Relaxed surfaces of BaSe6Sc8As4 (P2/m)

Miller indices refer to the conventional cell with roughly a = 6.6 Å, b = 3.9 Å, c = 17.0 Å, beta = 97.6°. A slab's termination, or an adsorbate's site, needn't be the most stable one. Unless it was free, the lattice is the bulk crystal's, which may come from another functional.

A (001) slab with Sc2Se4 beyond the crystal's formula (As8Ba2Sc18Se16), relaxed in PBEsol:
44
Lattice="6.6076 0 0 0 7.7301 0 0 0 35.951" pbc="T T F"
Sc 3.328 1.933 8.549
Se 1.078 1.933 9.509
Se 4.468 3.885 9.504
Se 4.468 7.711 9.504
Se 1.126 5.798 9.557
Sc 2.182 3.944 11.099
Sc 5.619 5.798 11.099
Sc 2.182 7.651 11.099
Sc 5.52 1.933 11.178
As 3.299 1.933 12.633
As 3.351 5.798 12.63
As 0.013 0.005 12.658
As 0.013 3.86 12.658
Sc 4.389 0.008 14.208
Sc 4.389 3.857 14.208
Sc 1.137 1.933 14.254
Sc 1.142 5.798 14.256
Se 5.478 1.933 15.743
Se 2.232 3.868 15.731
Se 5.488 5.798 15.725
Se 2.232 7.727 15.731
Ba 0 0 17.975
Ba 0 3.865 17.975
Se 4.376 0.003 20.22
Se 1.119 1.933 20.226
Se 4.376 3.862 20.22
Se 1.13 5.798 20.208
Sc 5.466 1.933 21.695
Sc 2.219 3.873 21.743
Sc 5.47 5.798 21.697
Sc 2.219 7.722 21.743
As 3.256 1.933 23.321
As 6.595 3.87 23.293
As 3.309 5.798 23.318
As 6.595 7.725 23.293
Sc 1.088 5.798 24.773
Sc 4.425 0.079 24.852
Sc 0.988 1.933 24.852
Sc 4.425 3.786 24.852
Se 2.14 0.02 26.447
Se 5.482 1.933 26.394
Se 2.14 3.846 26.447
Se 5.53 5.798 26.442
Sc 3.279 5.798 27.402
